Relaxed structures from a DFT study of these cases:
- tetrakis(ethylmethylamido)hafnium adsorbed on a full inhibitor layer of butylphosphonic acid (bound by BuPO3H2 → PC4H10O3* + ½ H2; 5.4 per nm²) on bare Cu(111)
- the reaction Hf(NEtMe)4 → Hf(NEtMe)3* + NEtMe* (Hf(NEtMe)4 = tetrakis(ethylmethylamido)hafnium) at a full inhibitor layer of butylphosphonic acid (bound by BuPO3H2 → PC4H10O3* + ½ H2; 5.4 per nm²) on bare Cu(111)
- the reaction Hf(NEtMe)4 → C12H31HfN4* + H* (by C-H scission; Hf(NEtMe)4 = tetrakis(ethylmethylamido)hafnium) at a full inhibitor layer of butylphosphonic acid (bound by BuPO3H2 → PC4H10O3* + ½ H2; 5.4 per nm²) on bare Cu(111)
- tetrakis(ethylmethylamido)hafnium adsorbed on a full inhibitor layer of butylphosphonic acid (bound by BuPO3H2 → PC4H10O3* + ½ H2; 5.4 per nm²), less one molecule per cell, on bare Cu(111)
- the reaction [C4H9O3P]H* + Hf(NEtMe)4 → [C4H9O3P]Hf(NEtMe)3* + HNEtMe (Hf(NEtMe)4 = tetrakis(ethylmethylamido)hafnium) at a full inhibitor layer of butylphosphonic acid (bound by BuPO3H2 → PC4H10O3* + ½ H2; 5.4 per nm²), less one molecule per cell, on bare Cu(111)
- the reaction Hf(NEtMe)4 → Hf(NEtMe)3* + NEtMe* (Hf(NEtMe)4 = tetrakis(ethylmethylamido)hafnium) at a full inhibitor layer of butylphosphonic acid (bound by BuPO3H2 → PC4H10O3* + ½ H2; 5.4 per nm²), less one molecule per cell, on bare Cu(111)

They can include metastable forms and reference structures, such as a clean host or a free molecule. Learned potentials proposed many of the starting structures, and made any amorphous part.

A slab (C40Cu108H102HfN4O21P7), relaxed in r2SCAN+rVV10 with the first 54 atoms held:
283
Lattice="13.0813 0 0 -6.5407 11.3288 0 0 0 35" pbc="T T F"
Cu 2.907 0 6
Cu 7.267 0 6
Cu 11.628 0 6
Cu 0.727 1.259 6
Cu 5.087 1.259 6
Cu 9.448 1.259 6
Cu -1.454 2.518 6
Cu 2.907 2.518 6
Cu 7.267 2.518 6
Cu 0.727 3.776 6
Cu 5.087 3.776 6
Cu 9.448 3.776 6
Cu -1.454 5.035 6
Cu 2.907 5.035 6
Cu 7.267 5.035 6
Cu -3.634 6.294 6
Cu 0.727 6.294 6
Cu 5.087 6.294 6
Cu -1.454 7.553 6
Cu 2.907 7.553 6
Cu 7.267 7.553 6
Cu -3.634 8.811 6
Cu 0.727 8.811 6
Cu 5.087 8.811 6
Cu -5.814 10.07 6
Cu -1.453 10.07 6
Cu 2.907 10.07 6
Cu 1.454 0 8.055
Cu 5.814 0 8.055
Cu 10.174 0 8.055
Cu -0.727 1.259 8.055
Cu 3.634 1.259 8.055
Cu 7.994 1.259 8.055
Cu 1.454 2.518 8.055
Cu 5.814 2.518 8.055
Cu 10.174 2.518 8.055
Cu -0.727 3.776 8.055
Cu 3.634 3.776 8.055
Cu 7.994 3.776 8.055
Cu -2.907 5.035 8.055
Cu 1.454 5.035 8.055
Cu 5.814 5.035 8.055
Cu -0.727 6.294 8.055
Cu 3.634 6.294 8.055
Cu 7.994 6.294 8.055
Cu -2.907 7.553 8.055
Cu 1.454 7.553 8.055
Cu 5.814 7.553 8.055
Cu -5.087 8.811 8.055
Cu -0.727 8.811 8.055
Cu 3.634 8.811 8.055
Cu -2.907 10.07 8.055
Cu 1.454 10.07 8.055
Cu 5.814 10.07 8.055
Cu 2.181 1.245 10.114
Cu 10.887 1.254 10.096
Cu -0.017 2.504 10.086
Cu 4.355 2.472 10.101
Cu 8.725 2.513 10.128
Cu 6.526 3.743 10.092
Cu 2.179 3.763 10.082
Cu -0.028 5.025 10.102
Cu 4.345 5.02 10.094
Cu 8.735 5.015 10.09
Cu -2.186 6.274 10.116
Cu 2.179 6.285 10.122
Cu 6.525 6.288 10.072
Cu -0.021 7.537 10.088
Cu 4.356 7.521 10.116
Cu 8.719 7.553 10.076
Cu -2.189 8.794 10.084
Cu 2.184 8.777 10.085
Cu 6.525 8.828 10.135
Cu -4.383 10.063 10.141
Cu 0 10.067 10.119
Cu 4.355 10.056 10.092
Cu -2.18 11.314 10.14
Cu 2.17 11.316 10.073
Cu 6.54 11.312 10.102
Cu 6.541 1.247 10.156
Cu 10.898 3.749 10.158
Cu 7.267 5.03 12.037
Cu 2.884 0.027 12.14
Cu 9.441 1.197 12.091
Cu 0.728 1.279 12.088
Cu 2.857 2.512 12.121
Cu 0.706 3.781 12.093
Cu 5.079 3.752 12.063
Cu 2.858 5.048 12.13
Cu 5.121 6.22 12.139
Cu 0.716 6.266 12.146
Cu 9.417 6.299 12.073
Cu -1.41 7.49 12.137
Cu 7.252 7.556 12.069
Cu 0.746 8.747 12.102
Cu -3.651 8.788 12.105
Cu 5.06 8.775 12.132
Cu -1.387 10.007 12.121
Cu 2.872 10.009 12.067
Cu 5.032 11.256 12.073
Cu 5.135 1.212 12.225
Cu -1.43 2.48 12.181
Cu 7.262 2.552 12.153
Cu 9.466 3.758 12.209
Cu -1.432 4.995 12.22
Cu 2.88 7.51 12.208
Cu 0.75 11.259 12.184
Cu 7.232 10.069 12.27
O 11.854 1.057 13.697
O 3.685 3.479 13.724
O -2.327 9.025 13.712
O 8.734 0.452 13.912
O 4.094 8.303 13.912
O 7.851 2.817 14.017
O 9.258 6.609 13.978
O 10.444 4.367 14.096
O -3.593 11.184 14.061
O 5.308 6.081 14.168
O 6.755 10.425 14.239
O 5.246 1.57 14.272
P -2.837 10.061 14.743
P 8.499 1.682 14.805
P 4.493 2.775 14.838
P 4.964 7.423 14.823
H 6.445 9.113 14.812
P 12.666 0.386 14.861
H 10.219 2.99 14.894
H 5.477 4.714 14.933
P -3.167 5.59 14.891
H 5.146 0.226 15.057
O 6.286 8.159 15.197
O 9.841 2.228 15.422
O 5.488 3.838 15.43
O 0.532 1.363 15.489
H -4.406 8.482 15.474
O -1.589 10.661 15.492
H 7.983 4.448 15.623
O -1.965 6.27 15.622
H 4.304 10.387 15.699
H 2.723 1.577 15.785
H 6.886 0.414 15.966
H 3.235 6.437 16.047
C -3.894 9.31 15.971
C 8.657 5.164 16.103
H 1.3 8.455 16.073
C 5.002 11.109 16.138
C 3.435 2.306 16.182
H 8.085 6.095 16.202
H -4.65 10.08 16.159
C 7.546 1.228 16.258
H -1.489 5.711 16.325
C 4.076 7.079 16.34
H 2.851 3.198 16.421
H -0.285 7.771 16.408
H 10.958 0.642 16.458
H 6.918 2.099 16.47
H 0.527 2.51 16.625
H 3.648 8.02 16.698
C 0.533 8.345 16.846
H 5.512 5.595 16.987
H 6.286 9.61 17.032
H -2.553 8.063 17.122
H 0.162 9.346 17.07
H 4.823 0.975 17.183
O 0.826 3.151 17.349
C -3.278 8.863 17.291
C 5.777 10.531 17.324
H 2.316 11.218 17.341
C 4.139 1.786 17.438
H 9.662 3.744 17.378
C 4.92 6.403 17.424
C 8.312 0.824 17.516
C 9.111 4.682 17.475
O -0.856 5.082 17.552
H 6.559 11.244 17.612
H 8.117 7.615 17.736
H -2.741 9.707 17.737
H 9.061 1.581 17.768
H 1.551 6.69 17.764
H 5.634 7.13 17.828
H 4.747 2.586 17.876
H 7.209 3.806 17.937
H 9.81 5.401 17.911
H 2.52 0.499 18.013
H 3.301 5.167 18.111
C 1.127 7.649 18.06
C -4.381 8.397 18.236
P -0.101 4.003 18.27
H 4.116 9.54 18.287
H 11.423 2.2 18.352
C 7.919 4.501 18.401
H -5.071 9.229 18.39
H 0.063 11.215 18.408
C 3.147 1.272 18.478
H 7.39 5.455 18.481
C 4.06 5.829 18.545
H 1.938 8.254 18.477
C 4.905 10.259 18.542
C 7.347 0.642 18.683
H 6.785 1.57 18.832
H 2.464 2.078 18.753
H -0.49 6.697 18.758
H -1.203 8.936 18.8
H 4.386 11.184 18.814
H 3.513 6.639 19.038
C -1.242 2.878 19.107
H 5.347 4.194 19.149
N 0.182 7.354 19.169
O 0.833 4.591 19.349
H 11.003 3.496 19.448
H -3.158 7.095 19.471
H -2.059 11.2 19.474
C 4.851 5.06 19.589
C -3.898 7.892 19.586
C -0.559 8.554 19.59
H 6.058 8.721 19.557
C 3.829 0.713 19.72
H 8.821 3.055 19.735
C 5.714 9.745 19.727
C 8.299 4.012 19.789
H 2.125 10.697 19.839
H 0.071 1.363 19.92
H 0.141 9.344 19.86
H 6.6 10.365 19.888
C 8.037 0.251 19.978
H 5.622 5.684 20.049
H 4.446 1.475 20.206
H 8.354 7.491 20.176
H -3.437 8.694 20.167
H 8.682 1.053 20.338
C -0.636 2.116 20.287
H 8.962 4.725 20.285
H 7.421 3.875 20.425
H 4.198 4.701 20.385
H 3.463 8.497 20.355
H 3.096 0.366 20.453
H -1.164 8.313 20.461
H 10.826 0.726 20.614
H 1.727 8.686 20.612
H 2.408 3.159 20.679
H 5.138 9.751 20.652
H 7.316 0.034 20.771
H -0.051 2.81 20.896
Hf 0.961 5.844 21.028
H -1.427 4.705 21.14
C 2.652 8.374 21.086
C 11.397 1.463 21.182
H 10.676 2.229 21.496
H -2.642 5.932 21.517
N 2.554 7.01 21.558
C 2.318 3.147 21.767
H 4.637 6.946 21.809
C -1.72 5.459 21.883
H 2.836 9.089 21.9
H 12.757 0.064 22.134
H 1.883 2.175 22.05
N -0.661 6.429 22.095
H 3.335 3.172 22.185
N 1.494 4.252 22.217
C 12.001 0.801 22.413
C 3.724 6.655 22.353
H 0.177 9.069 22.401
H 3.754 5.57 22.464
H -2.004 7.9 22.73
H -1.966 4.908 22.805
H 11.239 0.289 23.005
H -0.597 1.538 23.057
C -1.065 7.425 23.063
C -0.02 8.495 23.308
C 1.093 4.097 23.61
H 0.923 8.054 23.632
H 0.428 3.222 23.71
C 3.752 7.294 23.739
H 3.756 8.384 23.691
H 0.503 4.973 23.894
H -1.312 6.928 24.017
H -0.364 9.189 24.077
H 2.883 6.984 24.321
H 4.651 6.987 24.279
H 2.776 2.984 24.439
H 2.96 4.739 24.524
C 2.242 3.921 24.601
H 1.853 3.905 25.621

A slab (C37Cu108H93HfN3O21P7), relaxed in r2SCAN+rVV10 with the first 54 atoms held:
270
Lattice="13.0813 0 0 -6.5407 11.3288 0 0 0 35" pbc="T T F"
Cu 2.907 0 6
Cu 7.267 0 6
Cu 11.628 0 6
Cu 0.727 1.259 6
Cu 5.087 1.259 6
Cu 9.448 1.259 6
Cu -1.454 2.518 6
Cu 2.907 2.518 6
Cu 7.267 2.518 6
Cu 0.727 3.776 6
Cu 5.087 3.776 6
Cu 9.448 3.776 6
Cu -1.454 5.035 6
Cu 2.907 5.035 6
Cu 7.267 5.035 6
Cu -3.634 6.294 6
Cu 0.727 6.294 6
Cu 5.087 6.294 6
Cu -1.454 7.553 6
Cu 2.907 7.553 6
Cu 7.267 7.553 6
Cu -3.634 8.811 6
Cu 0.727 8.811 6
Cu 5.087 8.811 6
Cu -5.814 10.07 6
Cu -1.453 10.07 6
Cu 2.907 10.07 6
Cu 1.454 0 8.055
Cu 5.814 0 8.055
Cu 10.174 0 8.055
Cu -0.727 1.259 8.055
Cu 3.634 1.259 8.055
Cu 7.994 1.259 8.055
Cu 1.454 2.518 8.055
Cu 5.814 2.518 8.055
Cu 10.174 2.518 8.055
Cu -0.727 3.776 8.055
Cu 3.634 3.776 8.055
Cu 7.994 3.776 8.055
Cu -2.907 5.035 8.055
Cu 1.454 5.035 8.055
Cu 5.814 5.035 8.055
Cu -0.727 6.294 8.055
Cu 3.634 6.294 8.055
Cu 7.994 6.294 8.055
Cu -2.907 7.553 8.055
Cu 1.454 7.553 8.055
Cu 5.814 7.553 8.055
Cu -5.087 8.811 8.055
Cu -0.727 8.811 8.055
Cu 3.634 8.811 8.055
Cu -2.907 10.07 8.055
Cu 1.454 10.07 8.055
Cu 5.814 10.07 8.055
Cu 2.17 1.244 10.139
Cu 10.895 1.249 10.095
Cu 6.536 1.251 10.133
Cu -0.014 2.498 10.089
Cu 4.346 2.473 10.097
Cu 8.726 2.504 10.131
Cu 6.529 3.738 10.09
Cu 2.175 3.76 10.085
Cu -0.041 5.019 10.112
Cu 4.344 5.019 10.086
Cu 8.737 5.012 10.101
Cu -2.187 6.269 10.126
Cu 2.175 6.283 10.116
Cu 6.526 6.284 10.066
Cu -0.024 7.53 10.088
Cu 4.355 7.522 10.104
Cu -4.357 7.55 10.084
Cu -2.193 8.788 10.086
Cu 2.185 8.781 10.082
Cu 6.531 8.824 10.127
Cu -0.01 10.051 10.088
Cu 4.359 10.061 10.096
Cu -2.185 11.314 10.135
Cu 2.177 11.315 10.063
Cu 6.548 11.308 10.113
Cu 10.886 3.754 10.176
Cu -4.376 10.059 10.153
Cu 7.26 5.018 12.034
Cu 9.455 1.166 12.091
Cu 0.721 1.279 12.137
Cu 2.864 2.519 12.136
Cu 0.704 3.785 12.091
Cu 5.087 3.757 12.051
Cu 2.856 5.05 12.122
Cu 5.118 6.227 12.119
Cu 0.713 6.265 12.142
Cu 9.407 6.288 12.095
Cu -1.408 7.489 12.135
Cu 7.258 7.537 12.06
Cu -3.63 8.782 12.133
Cu 0.746 8.752 12.093
Cu 5.078 8.782 12.109
Cu -1.379 10.008 12.102
Cu 2.869 10.018 12.077
Cu 0.739 11.256 12.094
Cu 5.054 11.253 12.092
Cu 2.891 0.028 12.157
Cu 5.14 1.215 12.205
Cu 7.26 2.509 12.164
Cu 11.631 2.492 12.157
Cu 9.441 3.739 12.247
Cu 2.875 7.513 12.183
Cu -1.45 4.991 12.276
Cu 7.262 10.031 12.27
O 12.239 1.028 13.657
O 3.748 3.495 13.728
O -2.256 9.082 13.723
O 4.068 8.374 13.85
O 8.182 2.894 13.92
O 9.118 0.541 14.005
O -3.719 6.764 13.989
O 5.229 6.134 14.137
O -3.438 11.28 14.079
O 5.405 1.656 14.24
O -2.477 4.566 14.156
O 6.926 10.285 14.281
P 8.821 1.807 14.803
P 4.631 2.843 14.814
P 4.844 7.457 14.808
P -2.674 10.157 14.753
P 12.908 0.289 14.876
H 5.53 4.825 14.875
P -3.091 5.756 14.935
H 6.445 9.042 14.878
H 5.352 0.301 14.99
H 10.469 3.219 14.976
O 5.643 3.928 15.331
O 6.13 8.157 15.335
O -1.369 10.734 15.421
O 10.121 2.406 15.454
H 8.021 4.586 15.549
O 0.811 1.189 15.564
H -4.225 8.641 15.663
H 4.454 10.385 15.659
O -1.948 6.44 15.763
H 3.008 6.42 15.835
H 7.069 0.67 15.885
H 2.92 1.635 15.854
C 8.655 5.311 16.068
H 8.07 6.239 16.111
C -3.657 9.477 16.082
C 5.154 11.099 16.108
C 7.787 1.418 16.215
C 3.628 2.388 16.211
C 3.803 7.076 16.211
H -1.48 5.744 16.326
H -4.38 10.272 16.296
H 11.124 0.656 16.382
H 7.228 2.331 16.443
H 3.032 3.275 16.449
H 3.32 8.005 16.532
H 0.725 2.25 16.685
H 5.049 5.504 17.016
H 6.536 9.701 17.024
O -1.103 4.463 17.136
H 5.052 1.083 17.186
H -2.234 8.26 17.168
H 2.499 11.312 17.239
C 5.88 10.519 17.328
C 4.388 1.909 17.45
C 4.564 6.422 17.361
C -2.937 9.071 17.366
C 8.511 0.916 17.46
O 0.878 2.876 17.482
H 9.497 3.886 17.454
C 8.993 4.854 17.483
H 5.367 7.094 17.682
H -2.357 9.919 17.748
H 6.533 11.293 17.746
H 9.267 1.644 17.766
H 5.024 2.718 17.829
H 7.027 4.084 17.917
H 9.709 5.549 17.934
H 8.494 7.843 17.983
H 4.254 9.27 17.997
H 2.79 0.657 18.149
P -0.298 3.685 18.108
H 2.868 5.419 18.23
H 11.349 1.799 18.348
H 0.277 11.241 18.321
C 7.751 4.777 18.361
H 7.256 5.755 18.374
C -3.968 8.645 18.404
C 4.951 10.003 18.42
C 3.662 6.108 18.543
C 7.532 0.694 18.606
C 3.439 1.445 18.552
H -4.648 9.485 18.582
H 6.941 1.606 18.746
H 2.766 2.266 18.81
H 1.255 8.356 18.823
H 4.33 10.825 18.79
H 3.158 7.025 18.861
C -1.288 2.506 19.055
O 0.382 4.574 19.201
H 6.274 8.485 19.221
H -0.246 7.547 19.283
H 10.964 3.071 19.497
H 4.862 4.545 19.453
H 4.802 0.088 19.567
H -2.727 7.317 19.597
C 5.729 9.367 19.566
H 0.204 1.067 19.669
C 4.435 5.518 19.714
C 0.604 8.122 19.679
C -3.367 8.196 19.723
C 4.16 0.942 19.795
H 8.566 3.376 19.802
C 8.082 4.357 19.785
H 2.216 10.719 19.837
C 8.21 0.333 19.915
H 5.259 6.174 20.007
H 6.468 10.064 19.969
C -0.485 1.778 20.138
H 0.191 9.069 20.054
H 8.928 1.103 20.21
H 4.795 1.722 20.227
H 8.768 5.075 20.245
H -2.758 8.99 20.163
H 7.19 4.297 20.414
H -4.146 7.938 20.445
H 2.963 8.609 20.425
H 5.08 9.059 20.388
H 3.449 0.628 20.564
H 3.796 5.379 20.587
H 7.482 0.233 20.724
H 11.222 0.219 20.732
H 0.164 2.493 20.658
H 2.551 3.303 20.704
N 1.312 7.368 20.703
Hf 0.502 5.546 20.953
C 11.747 1.062 21.186
C 2.467 8.064 21.242
H 10.964 1.739 21.547
H 3.188 7.324 21.601
H -1.149 3.673 21.731
H -1.161 8.496 21.726
C 2.564 3.408 21.791
H 10.297 4.332 21.778
N -1.221 5.766 22.003
H -6.227 11.257 22.029
H 3.606 3.585 22.084
H 1.346 9.722 22.094
H 2.258 2.443 22.223
C -1.777 4.437 22.203
N 1.669 4.473 22.214
H -3.019 6.824 22.2
C 12.587 0.585 22.362
C 2.146 9.036 22.372
H 3.027 9.631 22.626
C -2.03 6.761 22.679
C -1.392 8.133 22.726
H -0.035 1.433 22.878
H 11.989 0.034 23.091
H -2.069 8.847 23.199
H -1.833 4.177 23.272
H -0.463 8.108 23.296
H 1.831 8.494 23.266
C 1.568 4.581 23.665
H -2.221 6.419 23.71
H 0.704 5.211 23.904
H 3.01 6.17 23.936
H 1.363 3.586 24.094
H 3.693 4.554 24.143
C 2.811 5.169 24.325
H 2.674 5.24 25.406
